Relaxed point defects in Ag2HgSiTeSe3 (Cm)

Each is one defect in a periodic cell, named by the atoms that it adds and removes. Nearby atoms may have rearranged, and its site needn't be the most stable one. Unless it was free, the lattice is the bulk crystal's, which may come from another functional.

Au in place of one Hg atom (Ag12AuHg5Se18Si6Te6, charge +1), relaxed in r2SCAN+rVV10:
48
Lattice="8.4033 -4.1255 -5.9521 4.3605 -8.2509 6.0479 -4.3605 -8.2509 -6.0479" pbc="T T T"
Au 5.755 -12.378 -9.183
Se 4.202 -8.274 -7.837
Te 3.8 -12.377 -7.464
Ag 4.34 -14.669 -5.984
Ag 0.038 -10.564 -5.952
Ag 4.357 -10.076 -5.998
Ag 4.343 -6.486 -5.992
Se 6.384 -18.803 -4.465
Se 2.132 -14.665 -4.488
Se 6.42 -14.197 -4.466
Se -2.157 -10.499 -4.495
Se 6.425 -10.546 -4.461
Se 2.156 -10.074 -4.509
Se 2.143 -6.415 -4.507
Se -2.133 -5.998 -4.496
Se 6.39 -5.948 -4.448
Hg 6.031 -16.505 -3.052
Si 10.453 -16.534 -3.066
Si 6.197 -12.374 -3.095
Si 1.932 -8.243 -3.129
Si 10.447 -8.211 -3.054
Si 6.196 -4.119 -3.071
Hg 1.849 -12.357 -3.044
Hg 10.302 -12.37 -3.035
Hg 6.041 -8.249 -3.019
Hg 1.873 -4.144 -3.012
Se -0.04 -8.243 -2.02
Se 4.336 -12.372 -1.799
Se 8.563 -8.233 -1.762
Se 4.329 -4.113 -1.775
Te 3.837 -16.51 -1.406
Te -0.401 -12.361 -1.425
Te 8.11 -12.395 -1.368
Te 3.818 -8.262 -1.401
Te -0.401 -4.149 -1.424
Ag 0.203 -9.939 -0.112
Ag 0.21 -6.565 -0.098
Ag 0.211 -14.688 -0.011
Ag 0.196 -1.818 -0.029
Ag 4.401 -14.191 0.056
Ag 4.413 -10.565 0.068
Ag 8.677 -10.064 0.055
Ag 4.415 -5.959 0.05
Se 2.184 -10.567 1.505
Se 2.193 -5.921 1.51
Se 6.486 -10.08 1.569
Si 6.302 -8.246 2.931
Se 4.4 -8.243 4.19

Au in place of one Hg atom (Ag12AuHg5Se18Si6Te6, charge -1), loosely relaxed in r2SCAN+rVV10:
48
Lattice="8.4033 -4.1255 -5.9521 4.3605 -8.2509 6.0479 -4.3605 -8.2509 -6.0479" pbc="T T T"
Au 5.961 -11.932 -8.798
Se 4.238 -8.224 -7.814
Te 3.759 -12.469 -7.467
Ag 4.329 -10.171 -6.078
Ag 4.298 -14.758 -5.96
Ag -0.037 -10.583 -5.871
Ag 4.285 -6.442 -5.917
Se 6.379 -18.775 -4.459
Se 2.102 -14.653 -4.482
Se 6.368 -14.188 -4.489
Se 6.37 -10.521 -4.477
Se 2.142 -10.034 -4.535
Se 2.076 -6.387 -4.482
Se -2.116 -5.879 -4.541
Se 6.368 -5.919 -4.481
Se -2.141 -10.42 -4.345
Si 10.452 -16.448 -3.093
Si 6.192 -12.353 -3.129
Si 1.899 -8.231 -3.133
Si 10.452 -8.211 -3.105
Si 6.23 -4.1 -3.084
Hg 6.125 -16.469 -2.979
Hg 1.838 -12.294 -3.035
Hg 10.367 -12.302 -2.962
Hg 6.122 -8.206 -2.984
Hg 1.878 -4.101 -2.955
Se 0.005 -8.278 -1.898
Se 4.332 -12.365 -1.822
Se 8.594 -8.312 -1.779
Se 4.356 -4.076 -1.784
Te -0.432 -12.444 -1.468
Te 3.82 -8.254 -1.453
Te -0.44 -4.121 -1.453
Te 3.835 -16.547 -1.441
Te 8.072 -12.414 -1.417
Ag 0.163 -10.117 -0.06
Ag 0.193 -14.725 0.041
Ag 4.399 -14.239 -0.014
Ag 4.414 -10.549 0.044
Ag 0.166 -6.481 -0.037
Ag 4.418 -5.955 0.004
Ag 8.671 -10.141 0.064
Ag 0.258 -1.889 0.077
Se 2.206 -10.476 1.514
Se 2.209 -5.931 1.487
Se 6.472 -10.067 1.553
Si 6.289 -8.236 2.918
Se 4.446 -8.302 4.243

Au in place of one Hg atom (Ag12AuHg5Se18Si6Te6, atomic moments summing to 0.7 μB), relaxed in r2SCAN+rVV10:
48
Lattice="8.4033 -4.1255 -5.9521 4.3605 -8.2509 6.0479 -4.3605 -8.2509 -6.0479" pbc="T T T"
Au 5.761 -12.371 -9.178
Se 4.207 -8.276 -7.837
Te 3.775 -12.382 -7.477
Ag 4.34 -14.662 -5.978
Ag 4.361 -10.093 -5.998
Ag 4.345 -6.482 -5.987
Ag 0.053 -10.561 -5.946
Se 6.375 -18.8 -4.468
Se 2.13 -14.661 -4.488
Se 6.417 -14.199 -4.469
Se -2.148 -10.5 -4.496
Se 6.425 -10.543 -4.465
Se 2.162 -10.076 -4.508
Se 2.146 -6.413 -4.505
Se -2.124 -5.991 -4.499
Se 6.386 -5.948 -4.453
Si 10.444 -16.527 -3.084
Si 6.198 -12.372 -3.104
Si 1.925 -8.244 -3.135
Si 10.44 -8.213 -3.073
Si 6.192 -4.119 -3.078
Hg 6.049 -16.505 -3.03
Hg 1.841 -12.353 -3.026
Hg 10.325 -12.368 -3.01
Hg 6.061 -8.245 -2.999
Hg 1.863 -4.146 -2.989
Se -0.034 -8.244 -2.02
Se 4.34 -12.374 -1.807
Se 8.571 -8.233 -1.763
Se 4.328 -4.11 -1.781
Te 3.827 -16.509 -1.415
Te -0.429 -12.37 -1.441
Te 8.1 -12.397 -1.382
Te 3.81 -8.265 -1.417
Te -0.431 -4.144 -1.441
Ag 0.199 -9.947 -0.107
Ag 0.211 -6.562 -0.09
Ag 0.208 -14.681 0.01
Ag 4.421 -5.962 0.047
Ag 0.198 -1.828 -0.017
Ag 4.416 -14.194 0.056
Ag 4.419 -10.566 0.069
Ag 8.673 -10.074 0.056
Se 2.185 -10.555 1.502
Se 2.195 -5.93 1.508
Se 6.483 -10.08 1.571
Si 6.3 -8.243 2.925
Se 4.417 -8.241 4.202

One Se vacancy (Ag16Hg8Se23Si8Te8), relaxed in r2SCAN+rVV10:
63
Lattice="-8.5092 -8.2509 -0.0639 8.5092 -8.2509 0.0639 -25.3157 0 11.8404" pbc="T T T"
Ag 0.163 -14.87 0.074
Ag 4.41 -10.556 0.077
Ag -4.058 -10.519 0.082
Ag -4.058 -5.982 0.082
Ag 4.41 -5.946 0.077
Ag 0.163 -1.632 0.074
Se -2.055 -14.683 1.584
Se 2.211 -10.56 1.617
Se -6.313 -10.526 1.552
Se -1.982 -10.082 1.559
Se -1.982 -6.42 1.559
Se -6.313 -5.976 1.552
Se 2.211 -5.942 1.617
Se -2.055 -1.819 1.584
Si -6.507 -12.379 2.932
Si -10.767 -8.251 2.909
Si -2.294 -8.251 2.949
Si -6.507 -4.123 2.932
Hg -10.751 -12.334 3.002
Hg -6.649 -8.251 3.042
Hg -10.751 -4.167 3.002
Hg 1.86 -8.251 3.065
Ag -4.152 -9.576 4.098
Ag -4.152 -6.926 4.098
Se -12.645 -8.251 4.207
Se -8.329 -12.413 4.287
Se -8.329 -4.089 4.287
Te -17.422 -8.251 4.512
Te -13.093 -12.543 4.56
Te -8.898 -8.251 4.642
Te -13.093 -3.959 4.56
Ag -12.449 -10.125 6.031
Ag -12.449 -6.377 6.031
Ag -8.136 -10.551 6.136
Ag -8.136 -5.951 6.136
Ag -16.917 -10.486 6.175
Ag -16.917 -6.016 6.175
Se -19.269 -10.629 7.291
Se -19.269 -5.873 7.291
Se -14.494 -14.729 7.399
Se -14.494 -1.773 7.399
Se -14.701 -10.108 7.45
Se -14.701 -6.394 7.45
Se -10.395 -10.545 7.556
Se -10.395 -5.956 7.556
Hg -19.411 -8.251 8.575
Si -23.37 -8.251 8.749
Hg -15.006 -12.54 8.838
Si -19.173 -12.33 8.806
Si -14.915 -8.251 8.79
Si -19.173 -4.171 8.806
Hg -15.006 -3.962 8.838
Hg -10.754 -8.251 9.024
Se -16.863 -8.251 9.948
Se -21.031 -12.428 10.113
Se -25.243 -8.251 10.059
Se -21.031 -4.074 10.113
Te -25.741 -12.507 10.401
Te -30.084 -8.251 10.411
Te -25.741 -3.995 10.401
Te -21.482 -8.251 10.456
Ag -25.123 -10.195 11.809
Ag -25.123 -6.307 11.809
